Relaxed point defects in La3Ga5O12 (Ia-3d)

Each is one defect in a periodic cell, named by the atoms that it adds and removes. Nearby atoms may have rearranged, and its site needn't be the most stable one. Unless it was free, the lattice is the bulk crystal's, which may come from another functional.

Pd in place of one Ga atom (Ga19La12O48Pd, charge +3), loosely relaxed in r2SCAN:
80
Lattice="6.3306 6.3306 -6.3306 6.3306 6.3306 6.3306 6.3306 -6.3306 -6.3306" pbc="T T T"
Ga 12.662 0.015 -12.644
O 12.313 0.667 -10.793
Ga 11.097 0.009 -9.529
Ga 9.509 3.154 -9.487
O 13.995 2.565 -9.15
O 9.868 1.275 -8.896
Ga 12.671 3.191 -7.94
O 8.897 3.593 -7.639
O 8.309 -0.452 -6.904
O 12.031 1.875 -6.789
O 6.968 -4.398 -6.75
O 13.233 4.494 -6.678
Ga 12.622 -0.008 -6.367
La 9.54 1.597 -6.371
Ga 9.593 -1.618 -6.293
Ga 9.532 4.75 -6.303
La 15.859 4.723 -6.302
Ga 6.601 0.114 -6.219
O 7.071 1.941 -5.832
O 10.829 -0.384 -5.668
O 8.248 5.977 -5.68
O 14.454 6.664 -5.681
O 15.212 2.709 -5.091
O 8.948 -2.862 -5.001
O 10.164 3.565 -5.022
La 6.318 -3.17 -4.794
La 12.664 3.039 -4.792
Ga 6.321 3.212 -4.73
O 6.701 -0.641 -4.483
O 13.057 0.647 -4.472
O 9.122 1.31 -3.851
O 11.503 5.964 -3.925
O 16.233 5.045 -3.836
O 4.999 2.483 -3.626
O 10.641 7.045 -3.589
O 13.966 8.894 -3.606
O 7.603 3.829 -3.544
La 4.717 -0.019 -3.174
Ga 7.905 0.088 -3.23
Ga 9.451 3.103 -3.155
Ga 15.839 3.182 -3.217
La 7.958 6.303 -3.162
La 14.254 6.376 -3.204
Ga 9.429 -2.906 -3.118
La 11.084 0.032 -3.139
O 13.946 3.842 -2.891
O 5.06 -2.525 -2.813
O 11.363 2.517 -2.795
O 9.039 -1.173 -2.484
O 2.765 1.316 -2.539
O 9.595 4.832 -2.285
O 6.686 0.692 -1.986
Pd 11.149 5.98 -1.957
O 5.951 5.693 -1.918
Ga 12.703 3.148 -1.678
O 12.673 7.154 -1.683
La 6.284 3.192 -1.624
La 12.726 9.562 -1.582
O 10.083 9.102 -1.403
O 8.753 2.633 -1.253
O 3.799 3.554 -1.322
O 4.5 -0.395 -0.666
O 12.016 4.602 -0.678
O 8.123 6.704 -0.658
O 10.79 0.374 -0.596
Ga 6.392 0.06 -0.238
La 3.149 1.572 -0.122
Ga 9.409 7.914 -0.134
Ga 9.479 1.528 0.025
La 9.241 4.624 0.113
O 10.791 6.622 0.075
O 5.673 1.796 0.39
O 6.859 4.431 0.399
O 12.031 10.812 0.394
O 10.16 2.73 1.3
Ga 6.257 3.11 1.592
O 9.094 5.063 2.541
O 4.994 3.801 2.786
Ga 7.896 6.357 3.169
O 6.734 5.745 4.481

Pd in place of one Ga atom (Ga19La12O48Pd, charge +2, atomic moments summing to 0.9 μB), loosely relaxed in r2SCAN:
80
Lattice="6.3306 6.3306 -6.3306 6.3306 6.3306 6.3306 6.3306 -6.3306 -6.3306" pbc="T T T"
O 12.246 0.647 -10.792
Ga 11.084 -0.01 -9.491
Ga 9.508 3.163 -9.479
O 13.965 2.55 -9.097
O 9.918 1.289 -8.84
Ga 12.655 3.181 -7.902
O 8.881 3.566 -7.61
O 8.202 -0.41 -6.938
O 6.958 -4.453 -6.734
O 12.041 1.858 -6.734
O 13.277 4.479 -6.687
Ga 9.514 -1.599 -6.31
La 9.518 1.581 -6.334
Ga 9.506 4.748 -6.3
La 15.849 4.73 -6.322
Ga 6.375 -0.043 -6.23
O 6.954 1.841 -5.958
O 10.798 -0.402 -5.685
O 8.197 5.939 -5.685
O 14.532 6.72 -5.714
O 8.891 -2.811 -5.009
O 15.208 2.749 -5.047
O 10.153 3.563 -5.006
La 6.318 -3.176 -4.756
Ga 6.321 3.138 -4.751
La 12.703 3.09 -4.746
O 13.065 0.627 -4.456
O 6.735 -0.681 -4.426
O 12.34 5.729 -4.408
O 9.101 1.253 -3.829
O 16.249 5.025 -3.815
O 9.83 7.565 -3.777
O 5.036 2.512 -3.557
O 7.631 3.767 -3.561
O 13.972 8.85 -3.55
La 4.746 -0.005 -3.162
Ga 7.917 -0.013 -3.156
La 11.092 -0.007 -3.164
Ga 9.464 3.058 -3.197
La 7.82 6.333 -3.168
La 14.347 6.328 -3.172
Ga 9.473 -3.081 -3.124
Pd 11.082 6.3 -3.096
O 5.041 -2.529 -2.77
O 11.36 2.548 -2.779
O 13.968 3.804 -2.783
O 9.774 5.045 -2.558
O 9.104 -1.275 -2.49
O 2.772 1.287 -2.53
O 6.732 0.661 -1.896
O 5.923 5.674 -1.865
O 12.384 6.97 -1.9
La 6.318 3.168 -1.574
Ga 12.666 3.18 -1.591
La 12.713 9.564 -1.577
O 8.882 2.785 -1.309
O 3.796 3.562 -1.3
O 10.156 9.074 -1.319
O 4.475 -0.393 -0.61
O 10.798 0.384 -0.64
O 8.2 6.708 -0.642
O 12.008 4.487 -0.425
Ga 6.362 0.035 -0.086
La 3.134 1.575 -0.064
Ga 12.661 0.006 -0.002
Ga 9.515 1.58 -0.014
Ga 6.333 6.313 0.009
Ga 9.507 7.896 -0.019
La 9.451 4.736 0.075
O 5.683 1.844 0.407
O 6.957 4.443 0.412
O 12.039 10.79 0.41
O 10.809 6.702 0.607
O 10.131 2.753 1.304
Ga 6.331 3.135 1.594
O 9.104 5.029 2.536
O 5.031 3.77 2.787
Ga 7.919 6.323 3.169
Ga 9.503 9.482 3.155
O 6.734 5.693 4.463

N in place of one O atom (Ga20La12NO47, charge +1), loosely relaxed in r2SCAN:
80
Lattice="6.3306 6.3306 -6.3306 6.3306 6.3306 6.3306 6.3306 -6.3306 -6.3306" pbc="T T T"
O 12.236 0.619 -10.821
Ga 11.059 -0.02 -9.523
Ga 15.812 3.179 -9.472
Ga 9.501 -3.126 -9.262
O 13.968 2.544 -9.103
O 9.88 1.276 -8.888
Ga 12.685 3.195 -7.922
O 8.854 3.551 -7.639
O 8.23 -0.391 -6.947
O 11.995 1.921 -6.761
O 6.973 -4.464 -6.723
O 13.355 4.483 -6.726
Ga 12.721 0.071 -6.385
Ga 9.485 4.756 -6.37
Ga 6.336 -0.003 -6.323
La 9.499 1.59 -6.348
La 15.843 4.778 -6.314
Ga 9.53 -1.532 -6.238
O 6.947 1.873 -5.925
O 8.2 5.943 -5.738
O 14.545 6.725 -5.685
O 10.861 -0.338 -5.636
O 8.874 -2.745 -4.998
O 14.58 1.993 -5.045
O 10.071 3.573 -5.043
Ga 6.29 3.168 -4.753
La 12.498 3.302 -4.76
La 6.334 -3.163 -4.749
N 13.525 0.951 -4.652
O 6.746 -0.629 -4.454
O 12.258 5.752 -4.453
O 9.123 1.297 -3.808
O 16.176 4.965 -3.813
O 9.881 7.634 -3.752
O 4.941 2.573 -3.592
O 7.589 3.778 -3.557
O 13.959 8.867 -3.558
Ga 3.181 -3.163 -3.17
La 4.764 0.003 -3.172
Ga 7.936 0.015 -3.161
La 11.111 0.026 -3.193
Ga 9.465 3.151 -3.157
La 7.896 6.283 -3.237
La 14.235 6.353 -3.16
Ga 11.066 6.339 -3.134
O 5.052 -2.52 -2.778
O 11.352 2.506 -2.757
O 13.967 3.777 -2.796
O 9.908 5.001 -2.553
O 9.157 -1.255 -2.511
O 2.85 1.33 -2.405
O 6.737 0.657 -1.877
O 5.902 5.694 -1.891
O 12.266 6.98 -1.855
Ga 12.668 3.143 -1.589
La 6.335 3.197 -1.563
La 12.678 9.504 -1.579
O 8.845 2.761 -1.29
O 3.844 3.609 -1.187
O 10.059 9.114 -1.193
O 8.217 6.585 -0.863
O 10.769 0.364 -0.66
O 4.488 -0.41 -0.626
O 12.05 4.456 -0.41
Ga 9.43 7.758 -0.129
Ga 6.351 0.03 -0.01
Ga 12.667 0.014 -0.027
Ga 9.499 1.579 -0.005
La 9.502 4.71 0.012
La 3.21 1.584 0.076
O 5.71 1.886 0.401
O 6.954 4.489 0.421
O 12.024 10.805 0.372
O 10.771 6.707 0.612
O 10.145 2.755 1.289
Ga 6.33 3.184 1.599
O 9.148 5.037 2.567
O 5.028 3.794 2.808
Ga 8.004 6.394 3.184
O 6.74 5.738 4.398

N in place of one O atom (Ga20La12NO47, charge +3, atomic moments summing to 1.5 μB), loosely relaxed in r2SCAN:
80
Lattice="6.3306 6.3306 -6.3306 6.3306 6.3306 6.3306 6.3306 -6.3306 -6.3306" pbc="T T T"
O 12.253 0.663 -10.811
Ga 11.084 -0.075 -9.554
Ga 9.584 2.911 -9.44
O 13.933 2.517 -9.146
O 9.932 1.177 -8.812
Ga 12.658 3.135 -7.945
O 8.907 3.592 -7.7
O 7.009 -4.45 -6.97
O 8.208 -0.408 -6.934
O 13.291 4.444 -6.778
O 12.078 1.824 -6.709
Ga 9.499 4.768 -6.358
Ga 9.525 -1.565 -6.316
Ga 6.329 0.009 -6.304
La 9.485 1.583 -6.3
La 15.792 4.711 -6.332
Ga 6.193 6.174 -6.184
O 6.983 1.843 -5.942
O 8.199 6.001 -5.773
O 10.875 -0.362 -5.69
O 14.521 6.708 -5.678
O 10.122 3.562 -5.065
O 8.869 -2.739 -5.005
O 15.167 2.724 -5.001
La 6.355 -3.156 -4.791
La 12.649 3.255 -4.804
Ga 6.338 3.085 -4.724
O 12.268 5.667 -4.462
O 6.676 -0.664 -4.446
O 9.109 1.237 -3.821
O 16.212 5.003 -3.832
O 9.92 7.614 -3.746
O 7.653 3.766 -3.585
O 5.039 2.465 -3.545
O 14.025 8.911 -3.549
La 11.035 -0.094 -3.184
La 4.704 -0.02 -3.157
Ga 7.891 -0.034 -3.176
Ga 9.496 3.108 -3.207
La 7.953 6.298 -3.244
Ga 3.229 3.2 -3.145
Ga 11.106 6.311 -3.144
La 14.233 6.292 -3.148
Ga 9.485 9.479 -3.123
O 11.417 2.451 -2.851
O 4.996 -2.557 -2.816
O 13.957 3.796 -2.809
O 9.114 -1.299 -2.525
O 9.925 4.987 -2.548
O 2.944 1.378 -2.323
O 5.967 5.618 -1.996
O 6.679 0.601 -1.908
O 12.287 6.949 -1.859
Ga 12.584 3.302 -1.661
La 6.374 3.101 -1.602
La 12.665 9.458 -1.581
O 8.895 2.73 -1.322
O 3.874 3.613 -1.262
O 10.124 9.077 -1.286
O 8.173 6.716 -0.69
O 4.492 -0.399 -0.64
O 10.763 0.385 -0.571
O 11.991 4.468 -0.398
Ga 6.283 6.265 -0.254
La 9.494 4.752 -0.139
Ga 6.361 -0.016 -0.02
Ga 9.473 1.58 0.031
Ga 9.474 7.891 0.016
La 3.395 1.648 0.172
O 6.96 4.478 0.336
O 5.784 1.863 0.432
O 11.978 10.699 0.46
O 10.764 6.682 0.65
O 10.071 2.851 1.325
Ga 6.401 3.206 1.584
O 8.326 5.944 2.123
N 7.326 6.69 2.176
O 5.065 3.786 2.767
Ga 7.625 7.122 4.279
O 6.615 5.674 4.614

N in place of one O atom (Ga20La12NO47, atomic moments summing to 0.7 μB), loosely relaxed in r2SCAN:
80
Lattice="6.3306 6.3306 -6.3306 6.3306 6.3306 6.3306 6.3306 -6.3306 -6.3306" pbc="T T T"
O 12.27 0.631 -10.79
Ga 11.079 -0.012 -9.503
Ga 9.511 3.155 -9.497
O 13.971 2.54 -9.107
O 9.896 1.286 -8.864
Ga 12.677 3.178 -7.921
O 8.866 3.552 -7.626
O 8.206 -0.395 -6.972
O 6.967 -4.468 -6.729
O 12.016 1.899 -6.744
O 13.315 4.478 -6.737
Ga 9.494 -1.587 -6.333
Ga 6.338 -0.007 -6.33
Ga 12.659 0.004 -6.346
La 9.505 1.579 -6.328
La 15.832 4.739 -6.321
Ga 9.495 4.75 -6.342
Ga 6.335 6.322 -6.324
O 6.973 1.866 -5.934
O 10.788 -0.403 -5.688
O 8.208 5.938 -5.695
O 14.542 6.725 -5.695
O 8.866 -2.774 -5.038
O 15.158 2.73 -5.034
O 10.121 3.569 -5.036
La 6.34 -3.166 -4.752
La 12.613 3.238 -4.758
Ga 6.332 3.156 -4.747
O 6.742 -0.638 -4.46
N 13.101 0.659 -4.487
O 12.265 5.722 -4.458
O 9.116 1.297 -3.803
O 16.219 5.024 -3.808
O 9.894 7.631 -3.799
O 5.029 2.525 -3.567
O 7.623 3.8 -3.558
O 13.964 8.853 -3.556
La 4.759 -0.008 -3.168
Ga 7.931 0.005 -3.17
La 11.07 0.002 -3.151
Ga 9.492 3.165 -3.162
La 7.921 6.332 -3.166
Ga 11.076 6.341 -3.154
La 14.251 6.33 -3.163
O 5.05 -2.531 -2.782
O 11.357 2.53 -2.769
O 13.949 3.796 -2.78
O 9.132 -1.281 -2.533
O 2.795 1.282 -2.502
O 9.893 5.037 -2.529
O 6.738 0.64 -1.878
O 5.937 5.695 -1.873
O 12.273 6.967 -1.867
La 6.328 3.164 -1.588
Ga 12.661 3.155 -1.588
La 12.668 9.49 -1.579
O 8.862 2.771 -1.296
O 3.798 3.559 -1.3
O 10.14 9.107 -1.292
O 8.215 6.725 -0.655
O 4.471 -0.4 -0.637
O 10.795 0.385 -0.639
O 12.034 4.454 -0.396
Ga 6.344 0.013 -0.008
La 3.175 1.581 0.002
Ga 9.503 1.58 -0.009
La 9.498 4.743 0.006
Ga 9.509 7.906 -0.009
O 5.696 1.87 0.389
O 6.975 4.438 0.377
O 12.027 10.784 0.399
O 10.798 6.718 0.636
O 10.143 2.762 1.289
Ga 6.347 3.156 1.579
O 9.126 5.017 2.546
O 5.051 3.801 2.765
Ga 3.178 3.17 3.16
Ga 7.938 6.312 3.197
Ga 9.484 9.48 3.165
O 6.723 5.677 4.474

N in place of one O atom (Ga20La12NO47, charge +2, atomic moments summing to 0.7 μB), loosely relaxed in r2SCAN:
80
Lattice="6.3306 6.3306 -6.3306 6.3306 6.3306 6.3306 6.3306 -6.3306 -6.3306" pbc="T T T"
O 12.235 0.632 -10.829
Ga 11.05 -0.003 -9.543
Ga 9.525 -3.093 -9.235
O 13.967 2.535 -9.1
O 9.884 1.287 -8.878
Ga 12.691 3.19 -7.919
O 8.849 3.569 -7.641
O 8.231 -0.387 -6.952
O 6.982 -4.462 -6.729
O 12.032 1.921 -6.71
O 13.364 4.481 -6.717
Ga 12.669 0.039 -6.475
La 9.481 1.607 -6.35
Ga 9.493 4.77 -6.378
Ga 6.341 -0.01 -6.333
La 15.859 4.786 -6.303
Ga 9.527 -1.52 -6.233
O 6.944 1.872 -5.925
O 8.204 5.952 -5.752
O 14.549 6.729 -5.68
O 10.866 -0.32 -5.641
O 8.872 -2.731 -4.992
O 10.07 3.585 -5.045
La 6.335 -3.156 -4.751
Ga 6.287 3.166 -4.751
La 12.437 3.41 -4.767
O 6.734 -0.627 -4.464
O 12.256 5.765 -4.459
O 9.117 1.295 -3.812
O 16.171 4.98 -3.813
O 9.878 7.633 -3.741
O 4.938 2.58 -3.581
O 7.596 3.766 -3.561
O 13.965 8.884 -3.559
La 7.902 6.26 -3.262
Ga 3.188 -3.156 -3.161
La 4.781 0.02 -3.177
Ga 7.918 0.018 -3.171
La 11.062 -0.016 -3.179
Ga 9.468 3.144 -3.158
La 14.233 6.377 -3.154
Ga 9.473 -3.148 -3.147
Ga 11.064 6.339 -3.13
O 5.055 -2.516 -2.766
O 11.391 2.471 -2.8
O 13.97 3.757 -2.838
O 9.922 4.987 -2.554
O 9.134 -1.252 -2.507
O 2.86 1.351 -2.378
O 6.74 0.667 -1.877
O 5.893 5.684 -1.928
O 12.259 6.987 -1.855
Ga 12.678 3.139 -1.598
La 6.345 3.19 -1.564
La 12.68 9.498 -1.576
O 8.858 2.755 -1.294
O 3.858 3.624 -1.171
O 10.06 9.137 -1.212
O 8.205 6.579 -0.879
O 10.765 0.371 -0.655
O 4.501 -0.402 -0.629
O 12.052 4.452 -0.424
Ga 9.471 7.734 -0.236
Ga 6.361 0.05 -0.018
Ga 12.662 0.023 -0.018
Ga 9.502 1.588 0.009
La 9.508 4.699 0
La 3.234 1.595 0.095
O 5.727 1.899 0.403
O 6.951 4.523 0.426
O 12.025 10.809 0.378
O 10.765 6.713 0.59
O 10.143 2.769 1.299
O 8.273 8.193 1.311
Ga 6.335 3.201 1.6
N 7.369 7.199 1.623
O 9.139 5.06 2.578
O 5.023 3.801 2.805
Ga 8.038 6.373 3.311
O 6.714 5.744 4.413

N in place of one O atom (Ga40La24NO95, charge -1), relaxed in r2SCAN:
160
Lattice="0 0 -12.6613 0 12.6613 0 12.6613 0 0" pbc="T T T"
Ga 6.331 6.327 -12.657
Ga 3.166 11.074 -12.656
O 5.695 1.867 -12.267
O 6.966 4.459 -12.267
O 0.638 8.202 -12.265
O 12.02 10.782 -12.251
O 8.203 0.391 -12.024
O 4.46 5.936 -12.021
O 10.79 6.725 -12.022
O 1.881 12.26 -12.006
O 10.131 2.774 -11.371
O 2.534 3.558 -11.371
O 8.859 9.101 -11.367
O 3.804 9.883 -11.363
La 0.003 3.159 -11.085
Ga 6.329 3.163 -11.081
Ga -0.001 9.49 -11.071
La 6.329 9.497 -11.076
O 12.27 0.631 -10.783
O 0.397 5.698 -10.79
O 6.722 6.965 -10.787
O 5.936 12.023 -10.789
O 3.561 1.295 -10.132
O 9.095 5.035 -10.138
O 2.771 7.623 -10.13
O 9.892 11.364 -10.122
O 7.622 2.528 -9.894
O 5.039 3.804 -9.893
O 11.362 8.852 -9.89
O 1.291 10.125 -9.882
La 1.578 0.005 -9.477
Ga 3.168 3.164 -9.498
Ga 9.495 3.163 -9.5
Ga 1.581 6.332 -9.492
La 4.746 6.329 -9.49
Ga 7.911 6.325 -9.496
La 11.078 6.329 -9.495
Ga 3.165 9.494 -9.489
Ga 9.493 9.49 -9.497
Ga 4.743 12.659 -9.498
La 7.913 12.656 -9.495
Ga 11.086 12.657 -9.479
O 1.295 2.545 -9.112
O 11.364 3.818 -9.126
O 5.038 8.852 -9.1
O 7.619 10.125 -9.102
O 9.88 1.291 -8.874
O 2.775 5.04 -8.864
O 9.097 7.618 -8.862
O 3.563 11.359 -8.864
O 5.929 0.637 -8.205
O 6.724 5.69 -8.201
O 0.391 6.964 -8.199
O 12.27 12.027 -8.178
La 6.331 3.16 -7.912
Ga 12.655 3.184 -7.928
Ga 6.327 9.492 -7.909
La 12.653 9.503 -7.903
O 3.809 2.778 -7.63
O 8.86 3.554 -7.631
O 2.537 9.097 -7.624
O 10.116 9.873 -7.628
O 1.907 0.397 -7.017
O 10.786 5.924 -6.971
O 4.462 6.723 -6.964
O 8.178 12.257 -6.981
O 11.976 1.895 -6.792
O 0.645 4.462 -6.731
O 6.965 8.196 -6.724
O 5.687 10.783 -6.723
Ga 0.016 0.023 -6.262
Ga 3.171 1.582 -6.335
La 9.515 1.565 -6.325
La 3.162 4.746 -6.329
Ga 9.496 4.734 -6.329
Ga 6.331 6.324 -6.326
Ga 12.656 6.316 -6.323
Ga 3.167 7.912 -6.327
La 9.5 7.902 -6.328
La 3.149 11.082 -6.315
Ga 9.467 11.063 -6.337
Ga 6.324 12.659 -6.329
O 0.66 10.745 -5.956
O 6.966 1.871 -5.94
O 5.698 4.456 -5.936
O 12.017 8.191 -5.936
O 4.463 0.393 -5.691
O 8.202 5.929 -5.696
O 1.873 6.725 -5.693
O 10.743 12.242 -5.716
O 2.574 2.788 -5.043
O 10.122 3.552 -5.034
O 3.807 9.094 -5.033
O 8.842 9.87 -5.04
La 0.016 3.091 -4.753
Ga 6.336 3.162 -4.747
Ga 0.005 9.486 -4.748
La 6.329 9.497 -4.743
N 0.346 0.681 -4.473
O 12.266 5.707 -4.455
O 5.937 6.963 -4.456
O 6.728 12.023 -4.46
O 9.098 1.297 -3.797
O 3.565 5.034 -3.795
O 9.885 7.623 -3.799
O 2.791 11.356 -3.786
O 5.05 2.526 -3.554
O 7.625 3.806 -3.558
O 1.297 8.851 -3.554
O 11.37 10.114 -3.56
Ga 1.552 0.03 -3.226
La 11.121 0.014 -3.171
Ga 3.171 3.147 -3.16
Ga 9.498 3.164 -3.164
La 1.579 6.318 -3.167
Ga 4.747 6.329 -3.161
La 7.914 6.329 -3.162
Ga 11.079 6.332 -3.164
Ga 3.166 9.498 -3.162
Ga 9.499 9.498 -3.167
La 4.739 12.651 -3.16
Ga 7.923 12.655 -3.165
O 1.307 3.796 -2.765
O 7.625 8.847 -2.766
O 5.045 10.122 -2.763
O 11.346 2.56 -2.745
O 2.8 1.286 -2.512
O 9.882 5.046 -2.523
O 3.56 7.623 -2.526
O 9.09 11.348 -2.527
O 6.729 0.627 -1.868
O 5.938 5.696 -1.867
O 12.267 6.965 -1.866
O 0.429 12.003 -1.832
Ga 0.003 3.168 -1.586
La 6.335 3.157 -1.585
La 0.012 9.515 -1.584
Ga 6.337 9.49 -1.577
O 8.849 2.771 -1.286
O 3.815 3.562 -1.29
O 10.136 9.099 -1.291
O 2.539 9.877 -1.282
O 10.796 0.393 -0.618
O 1.875 5.935 -0.634
O 8.202 6.724 -0.629
O 4.465 12.258 -0.627
O 0.639 1.875 -0.392
O 12.03 4.464 -0.39
O 5.696 8.198 -0.388
O 6.97 10.783 -0.387
La 3.157 1.575 -0.011
Ga 9.499 1.58 0
Ga 3.169 4.746 -0.001
La 9.5 4.746 -0.006
Ga 0.002 6.334 -0.001
La 3.163 7.911 0
Ga 9.498 7.914 0.001
La 9.504 11.082 -0.007
Ga 0.014 12.649 0
Ga 6.335 12.656 -0.001

Mn in place of one Ga atom (Ga19La12MnO48, charge +4), loosely relaxed in r2SCAN:
80
Lattice="6.3306 6.3306 -6.3306 6.3306 6.3306 6.3306 6.3306 -6.3306 -6.3306" pbc="T T T"
O 12.283 0.651 -10.764
Ga 11.079 0 -9.497
Ga 9.506 3.156 -9.465
O 14.009 2.534 -9.111
O 9.875 1.265 -8.844
Ga 12.675 3.18 -7.915
O 8.881 3.582 -7.603
O 8.149 -0.387 -6.966
O 12.056 1.844 -6.762
O 6.947 -4.437 -6.749
O 13.256 4.49 -6.68
La 9.516 1.591 -6.352
Ga 6.322 -6.3 -6.323
Ga 9.484 -1.581 -6.32
La 15.848 4.739 -6.311
Ga 9.513 4.766 -6.3
Ga 6.38 -0.052 -6.147
O 6.925 1.84 -5.983
O 10.783 -0.394 -5.714
O 8.229 5.98 -5.651
O 14.481 6.718 -5.698
O 15.212 2.748 -5.06
O 8.905 -2.815 -5.008
O 10.153 3.584 -4.99
La 6.31 -3.187 -4.757
La 12.721 3.036 -4.77
Ga 6.345 3.151 -4.748
O 13.066 0.614 -4.476
O 6.735 -0.71 -4.399
O 12.048 5.744 -4.331
O 9.092 1.233 -3.875
O 16.205 5.064 -3.819
O 10.103 7.494 -3.749
O 5.045 2.546 -3.561
O 7.679 3.797 -3.553
O 13.929 8.816 -3.517
La 4.734 -0.002 -3.167
Ga 7.914 0.001 -3.167
La 11.093 0 -3.166
Ga 9.449 2.982 -3.216
La 7.839 6.33 -3.166
Mn 11.077 6.33 -3.165
La 14.317 6.331 -3.166
Ga 9.449 -2.98 -3.116
O 5.045 -2.548 -2.771
O 11.345 2.548 -2.794
O 13.93 3.846 -2.816
O 2.762 1.309 -2.552
O 10.104 5.165 -2.582
O 9.092 -1.232 -2.457
O 12.047 6.916 -2.001
O 6.735 0.71 -1.934
O 5.953 5.679 -1.9
La 6.311 3.187 -1.576
Ga 12.645 3.196 -1.603
La 12.72 9.628 -1.562
O 8.904 2.817 -1.324
O 3.773 3.597 -1.324
O 10.152 9.076 -1.343
O 8.229 6.682 -0.683
O 4.485 -0.376 -0.617
O 10.784 0.395 -0.619
O 12.006 4.507 -0.421
Ga 6.381 0.052 -0.185
La 3.107 1.605 -0.132
Ga 9.485 1.582 -0.014
Ga 6.321 6.3 -0.009
Ga 9.513 7.895 -0.033
La 9.435 4.726 0.131
O 5.676 1.823 0.42
O 6.946 4.437 0.417
O 12.056 10.817 0.43
O 10.815 6.705 0.615
O 10.104 2.734 1.322
Ga 6.314 3.135 1.601
O 9.091 5.02 2.551
O 5.014 3.783 2.792
Ga 9.506 9.505 3.133
Ga 7.913 6.331 3.164
O 6.736 5.717 4.475

Mn in place of one Ga atom (Ga19La12MnO48, charge +2, atomic moments summing to 1.9 μB), loosely relaxed in r2SCAN:
80
Lattice="6.3306 6.3306 -6.3306 6.3306 6.3306 6.3306 6.3306 -6.3306 -6.3306" pbc="T T T"
O 12.277 0.646 -10.776
Ga 11.08 0 -9.497
Ga 9.501 3.16 -9.479
O 13.998 2.533 -9.101
O 9.882 1.278 -8.85
Ga 12.678 3.177 -7.911
O 8.871 3.576 -7.614
O 8.159 -0.396 -6.965
O 6.957 -4.448 -6.743
O 12.048 1.855 -6.747
O 13.268 4.485 -6.689
La 9.507 1.583 -6.352
Ga 6.327 -6.313 -6.327
Ga 9.48 -1.586 -6.321
La 15.838 4.747 -6.311
Ga 9.511 4.754 -6.307
Ga 6.348 -0.039 -6.223
O 6.937 1.846 -5.974
O 10.78 -0.397 -5.706
O 8.216 5.957 -5.677
O 14.491 6.727 -5.697
O 8.891 -2.807 -5.012
O 15.202 2.754 -5.049
O 10.145 3.549 -5.023
La 6.322 -3.186 -4.751
La 12.692 3.096 -4.757
Ga 6.346 3.154 -4.752
O 13.058 0.629 -4.467
O 6.732 -0.676 -4.425
O 12.137 5.741 -4.371
O 9.096 1.261 -3.842
O 16.212 5.052 -3.812
O 10.022 7.534 -3.756
O 5.047 2.539 -3.563
O 7.667 3.799 -3.561
O 13.942 8.841 -3.539
La 4.743 0 -3.165
Ga 7.914 0.002 -3.166
La 11.085 0.001 -3.167
Ga 9.48 3.061 -3.205
La 7.884 6.334 -3.168
Mn 11.078 6.328 -3.168
La 14.274 6.331 -3.165
Ga 9.479 -3.058 -3.127
O 5.048 -2.54 -2.769
O 11.356 2.536 -2.782
O 13.943 3.822 -2.794
O 10.02 5.125 -2.578
O 9.096 -1.259 -2.49
O 2.769 1.3 -2.537
O 12.134 6.919 -1.963
O 6.732 0.676 -1.905
O 5.947 5.684 -1.888
La 6.318 3.183 -1.582
Ga 12.648 3.191 -1.591
La 12.691 9.565 -1.577
O 8.889 2.809 -1.32
O 3.779 3.58 -1.311
O 10.144 9.111 -1.31
O 8.216 6.703 -0.657
O 4.473 -0.385 -0.631
O 10.781 0.397 -0.626
O 12.014 4.475 -0.387
Ga 6.348 0.039 -0.107
La 3.137 1.59 -0.071
Ga 9.481 1.587 -0.012
Ga 6.326 6.313 -0.006
Ga 9.511 7.906 -0.026
La 9.468 4.741 0.071
O 5.683 1.856 0.385
O 6.956 4.448 0.41
O 12.048 10.806 0.414
O 10.803 6.715 0.63
O 10.111 2.751 1.309
Ga 6.316 3.14 1.589
O 9.099 5.03 2.536
O 5.024 3.796 2.781
Ga 9.501 9.501 3.147
Ga 7.913 6.331 3.163
O 6.728 5.701 4.464

Mn in place of one Ga atom (Ga19La12MnO48, atomic moments summing to 3.9 μB), loosely relaxed in r2SCAN:
80
Lattice="6.3306 6.3306 -6.3306 6.3306 6.3306 6.3306 6.3306 -6.3306 -6.3306" pbc="T T T"
O 12.259 0.714 -10.66
Ga 11.064 0.014 -9.441
O 13.976 2.551 -9.086
O 9.857 1.299 -8.829
Ga 12.668 3.175 -7.911
O 8.862 3.564 -7.63
O 8.196 -0.392 -6.966
O 6.938 -4.512 -6.732
O 12.021 1.875 -6.737
O 13.304 4.466 -6.721
Ga 9.486 -1.585 -6.328
La 9.492 1.585 -6.325
Ga 9.499 4.747 -6.34
La 15.832 4.76 -6.329
O 6.956 1.893 -5.945
O 10.784 -0.398 -5.692
O 8.188 5.933 -5.708
O 14.537 6.725 -5.697
O 8.844 -2.783 -5.048
O 15.201 2.78 -5.042
O 10.13 3.568 -5.039
La 12.662 3.168 -4.756
La 6.321 -3.181 -4.728
Ga 6.346 3.183 -4.746
O 6.732 -0.628 -4.462
O 13.067 0.66 -4.494
O 12.267 5.696 -4.464
O 9.102 1.302 -3.806
O 16.223 5.044 -3.788
O 9.881 7.619 -3.806
O 5.042 2.545 -3.572
O 7.628 3.814 -3.553
O 13.955 8.859 -3.566
Ga 3.166 -3.166 -3.166
La 4.758 -0.001 -3.173
Ga 7.923 0.003 -3.166
La 11.092 -0.015 -3.179
Ga 3.167 3.165 -3.167
Ga 9.497 3.166 -3.167
La 7.905 6.346 -3.155
Ga 11.072 6.327 -3.171
La 14.234 6.331 -3.163
O 5.039 -2.528 -2.768
O 11.366 2.517 -2.781
O 13.953 3.785 -2.761
O 9.114 -1.287 -2.53
O 2.771 1.286 -2.544
O 9.894 5.03 -2.528
O 6.728 0.635 -1.873
O 12.262 6.958 -1.873
O 5.929 5.673 -1.838
Ga 12.648 3.147 -1.588
La 6.335 3.166 -1.579
La 12.673 9.511 -1.606
O 8.865 2.764 -1.295
O 3.794 3.552 -1.292
O 10.15 9.116 -1.286
O 4.458 -0.392 -0.639
O 10.808 0.398 -0.626
O 8.211 6.73 -0.641
O 12.038 4.437 -0.389
Mn 0.001 0 -0.001
Ga 6.332 0.001 -0.003
La 3.161 1.573 -0.002
Ga 9.498 1.585 0.005
La 9.504 4.746 -0.009
Ga 6.332 6.332 -0.001
Ga 12.662 6.33 -0.002
Ga 9.509 7.917 -0.006
O 5.69 1.867 0.385
O 6.974 4.458 0.402
O 12.056 10.842 0.399
O 10.797 6.723 0.632
O 10.132 2.767 1.297
Ga 6.328 3.157 1.576
O 9.137 5.03 2.497
O 5.019 3.781 2.75
Ga 7.931 6.317 3.109
Ga 3.167 3.166 3.163
O 6.736 5.617 4.328
